Relaxed structures from a DFT study of an O vacancy near the interface of Al2O3 on 4H-SiC(0001)

They can include metastable forms and reference structures, such as a clean host or a free molecule. Learned potentials proposed many of the starting structures, and made any amorphous part.

A periodic cell (Al100C150H8O161Si150, charge -1, net moment 1 μB), relaxed in HSE06:
569
Lattice="10.6706 11.0892 0 -11.5242 11.0892 0 0.2194 0.2714 24.2736" pbc="T T T"
C 0.04 0.105 0.033
C -3.363 11.873 0.125
C 7.74 11.891 0.14
C -0.777 3.095 0.211
C -3.787 3.748 0.238
C -4.621 6.665 0.196
C 0.431 8.224 0.203
C -5.518 9.616 0.246
C 5.594 9.628 0.186
C -1.2 14.177 0.222
C -4.221 14.826 0.226
C -7.241 15.532 0.195
C 3.853 15.535 0.169
C -5.028 17.748 0.227
C 0.025 19.29 0.168
C -7.64 7.546 0.304
C 3.425 7.522 0.292
C -2.435 8.913 0.269
C 2.592 10.488 0.277
C -0.377 11.177 0.294
C -6.354 12.599 0.326
C 4.747 12.61 0.323
C -2.864 19.978 0.307
C 2.221 2.33 0.361
C 1.29 5.245 0.375
C -1.637 5.987 0.432
C 1.787 13.434 0.364
C 0.866 16.339 0.369
C -2.064 17.06 0.432
C -8.478 10.408 0.52
Si 0.447 1.795 0.773
Si -2.492 2.523 0.796
Si -6.352 6.196 0.762
Si 4.742 6.195 0.771
Si -4.209 8.401 0.81
Si 6.889 8.399 0.834
Si -10.259 9.945 0.773
Si 9.047 10.694 0.772
Si -5.048 11.343 0.825
Si 6.06 11.357 0.812
Si -2.923 13.602 0.788
Si 5.177 14.362 0.847
Si -3.37 5.458 0.895
Si 1.696 7.025 0.874
Si 3.926 9.214 0.905
Si 0.875 9.904 0.889
Si -2.107 10.678 0.863
Si 0.03 12.932 0.874
Si -5.925 14.352 0.859
Si -3.795 16.532 0.907
Si 1.294 18.114 0.858
Si 2.63 4.049 1.001
Si -1.186 7.707 0.987
Si -7.155 9.2 1.012
Si -8.039 12.142 0.977
Si 3.064 12.169 0.985
Si 2.21 15.15 0.995
Si -1.607 18.785 0.991
Si -0.393 4.742 1.056
Si -0.814 15.829 1.058
C 0.488 1.791 2.716
C -2.497 2.523 2.725
C -6.358 6.227 2.708
C 4.735 6.227 2.712
C -4.189 8.43 2.734
C 6.895 8.433 2.738
C -10.207 9.93 2.728
C 9.028 10.665 2.709
C -5.056 11.387 2.744
C 6.039 11.387 2.729
C -2.924 13.608 2.725
C 2.614 4.026 2.847
C -3.367 5.477 2.787
C 1.746 6.972 2.781
C -1.214 7.708 2.847
C 3.89 9.208 2.782
C 0.916 9.927 2.782
C -2.077 10.667 2.763
C -8.048 12.153 2.838
C 3.045 12.152 2.83
C 0.064 12.891 2.774
C -5.924 14.358 2.761
C 5.173 14.361 2.753
C 2.191 15.118 2.844
C -3.792 16.557 2.792
C 1.332 18.064 2.765
C -1.631 18.787 2.844
C -0.382 4.742 2.885
C -7.188 9.195 2.862
C -0.803 15.829 2.887
Si -1.222 1.295 3.362
Si 0.905 3.495 3.433
Si -2.103 4.235 3.426
Si -5.078 4.997 3.387
Si 3.043 5.759 3.412
Si -2.933 7.204 3.414
Si -5.901 7.939 3.392
Si 5.18 7.948 3.368
Si -8.921 8.706 3.401
Si 2.187 8.693 3.413
Si -0.797 9.441 3.42
Si -3.783 10.159 3.386
Si 7.325 10.166 3.358
Si -6.754 10.918 3.436
Si 4.344 10.912 3.414
Si -9.777 11.644 3.386
Si 1.329 11.648 3.417
Si -1.655 12.391 3.393
Si -4.632 13.117 3.37
Si 6.466 13.118 3.36
Si -7.616 13.878 3.437
Si 3.486 13.882 3.434
Si -2.526 15.321 3.429
Si -5.508 16.086 3.389
Si 2.625 16.853 3.411
Si -3.36 18.29 3.404
Si -1.228 20.535 3.394
Si 0.06 6.478 3.462
Si 0.486 14.598 3.456
Si -0.357 17.567 3.457
C -1.225 1.301 5.274
C 0.909 3.504 5.319
C -2.092 4.247 5.315
C -5.075 4.998 5.288
C 3.043 5.744 5.308
C 0.058 6.472 5.338
C -2.936 7.21 5.308
C -5.913 7.943 5.294
C 5.174 7.949 5.275
C -8.916 8.692 5.3
C 2.189 8.688 5.308
C -0.797 9.439 5.309
C -3.787 10.162 5.288
C 7.315 10.165 5.265
C -6.769 10.914 5.318
C 4.327 10.908 5.3
C -9.767 11.644 5.288
C 1.334 11.645 5.307
C -1.652 12.391 5.295
C -4.64 13.121 5.28
C 6.456 13.121 5.27
C -7.623 13.871 5.321
C 3.477 13.869 5.317
C 0.489 14.597 5.333
C -2.515 15.333 5.316
C -5.504 16.087 5.288
C 2.621 16.835 5.307
C -0.362 17.56 5.332
C -3.363 18.298 5.295
C -1.227 20.529 5.29
Si 0.479 1.781 5.921
Si 2.616 4.013 5.93
Si -0.377 4.74 5.937
Si -3.367 5.487 5.926
Si -6.343 6.228 5.931
Si 4.749 6.231 5.922
Si 1.764 6.966 5.945
Si -1.228 7.711 5.932
Si -4.215 8.442 5.929
Si 6.881 8.444 5.905
Si -7.2 9.181 5.92
Si 3.899 9.181 5.922
Si 0.911 9.919 5.932
Si -2.084 10.665 5.921
Si 9.015 10.667 5.902
Si -5.063 11.397 5.92
Si 6.037 11.395 5.903
Si -8.06 12.141 5.92
Si 3.045 12.139 5.923
Si 0.055 12.872 5.935
Si -2.943 13.612 5.925
Si 8.156 13.61 5.914
Si -5.912 14.362 5.918
Si 5.19 14.361 5.916
Si 2.196 15.104 5.935
Si -0.801 15.831 5.938
Si -3.794 16.575 5.918
Si 1.34 18.058 5.94
Si -1.654 18.801 5.915
Si 0.479 21.012 5.919
C 0.482 1.782 7.808
C 2.615 4.011 7.819
C -0.378 4.741 7.823
C -3.359 5.493 7.809
C 4.749 6.23 7.811
C 1.761 6.957 7.831
C -1.229 7.714 7.81
C -4.223 8.445 7.816
C 6.875 8.443 7.794
C -7.206 9.182 7.819
C 3.893 9.181 7.816
C 0.913 9.911 7.818
C -2.087 10.665 7.808
C 9.011 10.666 7.79
C -5.075 11.392 7.805
C 6.025 11.391 7.79
C -8.061 12.141 7.806
C 3.043 12.139 7.806
C 0.059 12.869 7.818
C -2.949 13.612 7.814
C 8.149 13.612 7.807
C -5.911 14.364 7.807
C 5.191 14.364 7.805
C 2.195 15.098 7.821
C -0.801 15.829 7.819
C -3.786 16.58 7.799
C 4.325 17.318 7.819
C 1.339 18.045 7.825
C -1.655 18.801 7.793
C 0.484 21.002 7.805
Si -0.812 3.007 8.428
Si -1.655 5.993 8.447
Si -2.517 8.938 8.444
Si 8.581 8.939 8.422
Si 5.602 9.669 8.449
Si -8.487 10.421 8.446
Si 2.615 10.42 8.45
Si -0.37 11.138 8.437
Si -3.381 11.883 8.44
Si 7.719 11.884 8.429
Si -6.349 12.635 8.421
Si 4.756 12.634 8.418
Si -9.333 13.373 8.44
Si 1.771 13.371 8.444
Si -1.237 14.096 8.429
Si -7.197 15.592 8.435
Si 3.906 15.59 8.44
Si -2.081 17.081 8.432
Si -5.062 17.805 8.443
Si 0.051 19.274 8.437
Si -0.799 22.228 8.422
Si 1.329 5.231 8.46
Si -4.635 6.717 8.457
Si 3.467 7.457 8.453
Si 0.476 8.185 8.457
Si -5.5 9.672 8.464
Si -4.209 14.872 8.45
Si 6.892 14.872 8.456
Si 0.907 16.319 8.455
Si 3.042 18.548 8.456
C -0.827 2.992 10.308
C -1.642 6.011 10.321
C -4.633 6.715 10.339
C 3.456 7.45 10.35
C -2.526 8.945 10.321
C 8.575 8.943 10.299
C -0.368 11.122 10.322
C -3.407 11.875 10.334
C 7.695 11.876 10.325
C -6.353 12.649 10.294
C 4.755 12.646 10.289
C -1.251 14.079 10.305
C -7.198 15.585 10.331
C 3.907 15.583 10.333
C -2.066 17.093 10.303
C -5.057 17.798 10.325
C 0.057 19.259 10.326
C -0.797 22.213 10.304
C 1.323 5.214 10.37
C 0.482 8.172 10.353
C -5.515 9.669 10.377
C 5.591 9.661 10.353
C -8.491 10.434 10.351
C 2.614 10.431 10.352
C -9.33 13.38 10.351
C 1.776 13.374 10.353
C -4.201 14.891 10.367
C 6.901 14.894 10.375
C 0.902 16.299 10.362
C 3.03 18.545 10.354
Si 0.471 1.767 10.892
Si 2.623 4.013 10.944
Si -0.417 4.728 10.944
Si 4.766 6.228 10.935
Si 3.884 9.173 10.948
Si -2.099 10.661 10.909
Si 9.001 10.659 10.892
Si 0.05 12.858 10.896
Si -2.965 13.594 10.887
Si 8.132 13.594 10.897
Si -5.905 14.363 10.912
Si 5.201 14.359 10.92
Si 2.204 15.098 10.941
Si -0.838 15.816 10.932
Si 4.337 17.317 10.942
Si -1.664 18.816 10.937
Si 0.476 20.976 10.938
Si -3.315 5.557 11.04
Si 1.753 6.929 10.971
Si -1.243 7.732 10.971
Si -4.225 8.431 11.001
Si 6.879 8.426 10.98
Si -7.225 9.182 10.963
Si 0.914 9.889 10.957
Si -5.124 11.4 10.983
Si 5.982 11.388 10.968
Si -8.044 12.165 10.952
Si 3.069 12.159 10.952
Si -3.738 16.638 11.018
Si 1.324 18.019 10.956
H 0.492 1.718 12.368
H 4.746 6.199 12.425
H 0.07 12.822 12.372
H 4.307 17.287 12.432
O -0.546 4.646 12.524
O -2.035 10.733 12.543
O 9.085 10.727 12.527
O -3.081 13.514 12.549
O -0.968 15.728 12.513
O 2.779 4.029 12.627
O 1.836 6.882 12.636
O -1.362 7.911 12.624
O -4.198 8.307 12.599
O 6.917 8.286 12.577
O -7.356 9.293 12.618
O 3.778 9.262 12.597
O 0.91 9.697 12.6
O 5.762 11.442 12.6
O -5.352 11.492 12.623
O 3.219 12.248 12.627
O -7.913 12.265 12.63
O 8.02 13.51 12.56
O -5.918 14.282 12.586
O 5.193 14.274 12.591
O 2.364 15.107 12.619
O -3.535 16.803 12.646
O 1.401 17.978 12.614
O -1.772 18.98 12.587
O 0.453 20.774 12.578
O -3.124 5.742 12.663
Al 4.265 10.825 13.474
Al -6.877 10.88 13.504
Al -7.496 14.018 13.544
Al 3.605 13.978 13.546
Al -3.414 18.496 13.528
Al -3.016 7.434 13.575
Al -2.175 15.152 13.648
Al 1.605 19.584 13.647
Al -1.729 4.07 13.686
Al 2.016 8.491 13.675
Al -0.968 9.426 13.71
Al 9.133 12.118 13.749
Al -4.639 13.393 13.707
Al -1.364 20.512 13.657
Al -1.977 12.114 13.762
Al 6.485 13.426 13.75
Al 2.129 16.483 13.933
Al 2.537 5.414 13.95
O -0.765 2.591 14.154
O -1.215 13.684 14.156
O -0.64 11.103 14.42
O 10.444 11.085 14.43
O -3.815 14.826 14.536
O -3.357 3.761 14.576
O -2.427 8.899 14.641
O -8.399 10.139 14.621
O 2.737 10.12 14.586
O -3.588 12.106 14.606
O 7.533 12.091 14.605
O -6.444 13.014 14.632
O 4.719 13.014 14.627
O -2.814 19.94 14.589
O 3.913 4.381 14.737
O 2.884 7.075 14.735
O 3.499 15.447 14.728
O 2.447 18.149 14.705
O 0.069 19.878 14.748
O 0.474 8.791 14.771
Al -10.052 11 14.923
Al 1.082 10.997 14.858
O 1.589 12.715 14.86
O 0.827 15.591 14.93
O 1.25 4.54 14.98
O -9.557 12.71 14.967
O -1.785 16.296 15.033
Al 0.682 2.786 15.119
O -1.341 5.2 15.06
O 5.178 10.436 15.13
Al 0.278 13.835 15.056
O -5.995 10.513 15.178
O -3.928 17.875 15.22
O -3.497 6.821 15.253
Al -3.17 5.139 15.726
Al -3.62 16.176 15.661
Al 6.714 11.136 15.796
Al -4.447 11.212 15.809
Al -0.296 16.539 15.935
Al 0.116 5.493 15.994
Al -7.311 9.62 16.1
Al 3.839 9.602 16.057
Al 4.339 12.443 16.241
Al -3.37 19.408 16.186
Al -3.003 8.401 16.267
Al -6.85 12.446 16.258
Al -7.133 15.45 16.434
Al 4.01 15.451 16.415
Al 2.839 7.164 16.495
Al 2.432 18.23 16.467
Al -0.018 19.661 16.542
O 0.958 6.9 16.615
Al 0.357 8.63 16.606
O 0.602 10.649 16.617
O -0.545 13.404 16.648
O 0.558 17.935 16.562
O -0.183 2.426 16.691
O -10.602 10.614 16.684
O -5.345 15.434 16.739
O 5.789 15.428 16.727
O -6.593 8.019 16.765
O 2.311 8.869 16.815
O 4.55 8.036 16.887
O -8.825 8.865 16.884
O 7.443 9.952 16.879
O -3.739 10.068 16.916
O 5.993 12.427 16.897
O -5.186 12.487 16.902
O 3.487 11.107 16.996
O -7.708 11.113 17.076
O -7.562 13.837 17.149
O 3.643 13.828 17.149
O -1.779 19.426 17.052
O -1.41 8.503 17.164
O 2.808 16.584 17.238
O -2.255 5.154 17.315
O 3.227 5.534 17.267
O -2.74 15.97 17.26
Al 0.099 0.921 17.562
Al -0.151 11.977 17.592
O -0.128 15.748 17.58
O 0.301 4.741 17.654
Al -4.678 14.031 17.692
Al 6.385 14.015 17.683
Al -1.496 14.562 17.727
O -4.192 18.478 17.736
Al -1.141 3.641 17.785
O -3.908 7.532 17.765
Al 1.963 10.404 17.85
Al -9.256 10.429 17.925
O -3.003 13.616 18.078
O 8.041 13.797 18.119
Al 5.69 7.837 18.247
Al -5.694 7.783 18.318
Al -3.029 17.294 18.339
Al 1.84 5.209 18.416
Al -2.542 6.546 18.39
O 9.342 11.408 18.414
O 1.458 12.117 18.404
O -9.809 12.154 18.43
Al 1.423 16.182 18.366
O 0.602 9.112 18.649
O -1.388 11.201 18.599
Al -8.366 13.181 18.587
Al 2.875 13.154 18.598
Al -4.05 10.315 18.697
Al 7.502 10.386 18.696
O 0.136 19.962 18.655
Al -1.573 19.65 18.816
O -5.627 9.571 18.885
Al -1.213 9.131 18.997
O 5.806 9.508 18.956
O 2.291 3.573 19.193
O 1.923 14.591 19.176
O -0.601 2.771 19.319
O 2.864 9.894 19.255
O -0.913 13.695 19.264
O -5.435 14.514 19.332
O -1.72 17.966 19.295
O -5.566 6.243 19.442
O -1.334 7.312 19.432
Al -2.391 12.506 19.426
O 5.751 14.477 19.366
O 5.349 6.481 19.545
O -7.375 7.815 19.541
O -8.556 9.978 19.473
O 4.216 12.239 19.488
Al 8.712 12.669 19.521
O -2.933 9.381 19.639
O -4.208 11.915 19.575
O -7.051 12.233 19.552
O 1.205 17.407 19.635
O 1.703 6.494 19.668
O 8.577 9.301 19.669
Al -6.917 10.409 19.746
Al 4.454 10.435 19.656
O 7.011 11.904 19.666
Al 1.534 19.299 19.661
O -2.86 5.462 19.785
Al 1.813 8.458 19.845
O -3.505 16.423 19.773
Al -4.494 4.991 19.97
Al -5.177 16.15 19.989
Al 0.875 3.011 20.142
Al 0.565 13.941 20.147
Al -5.64 13.103 20.425
Al 5.538 13.09 20.474
O 3.35 8.114 20.699
Al 4.003 17.885 20.753
Al -1.657 6.336 20.936
Al -2.185 17.227 20.9
O -0.923 9.687 21.005
Al 4.432 6.905 21.109
O 1.067 12.47 21.07
O 1.292 1.712 21.2
O 0.6 4.386 21.162
O -1.974 12.184 21.228
O 0.256 15.281 21.218
Al 1.509 5.918 21.441
Al -2.66 9.197 21.434
O 4.568 10.313 21.44
O 9.329 12.187 21.383
Al 1.044 16.987 21.416
O 1.384 9.222 21.503
Al 8.723 9.208 21.503
O -6.79 10.178 21.517
Al -0.396 11.349 21.509
O 1.321 19.344 21.494
O -0.966 20.827 21.467
O 3.422 5.488 21.621
O -7.116 13.705 21.559
O 3.993 13.656 21.601
O 2.985 16.625 21.567
O -3.267 18.46 21.569
O -0.067 6.945 21.737
O -2.879 7.405 21.7
O -5.498 7.751 21.75
O -0.651 17.808 21.711
O -4.621 5.07 21.792
O -4.385 13.391 21.803
O 6.828 13.421 21.809
O -5.13 16.219 21.818
O 5.726 7.874 21.898
Al -8.62 12.66 21.948
O -4.001 10.279 22.006
O 7.37 10.318 21.978
O -2.328 15.707 22.014
O -1.858 4.751 22.069
Al 3.052 9.36 22.066
Al -11.202 11.427 22.09
Al 2.556 12.558 22.137
Al -8.32 9.506 22.27
O -9.177 11.019 22.312
Al -3.37 11.954 22.386
Al 7.885 12.017 22.404
Al -4.282 6.745 22.518
Al -0.02 8.63 22.502
Al 5.824 9.597 22.486
Al -3.918 14.999 22.536
Al -0.367 19.432 22.502
Al -3.406 3.944 22.562
Al -5.556 9.421 22.578
Al -7.556 15.181 22.634
Al 3.519 15.2 22.589
Al -4.602 17.889 22.561
Al -0.262 4.289 22.746
Al -0.693 15.349 22.741
O -1.787 9.164 23.141
O 2.797 10.995 23.052
O 1.231 5.304 23.234
O 3.501 8.06 23.161
O -7.368 8.371 23.232
O -0.029 11.381 23.156
O -8.836 13.911 23.202
O 2.185 13.938 23.184
O 0.798 16.415 23.227
O -2.266 19.956 23.223
H -6.162 12.863 23.505
H 4.937 12.878 23.503
H -1.371 6.321 23.619
H -1.804 17.38 23.616
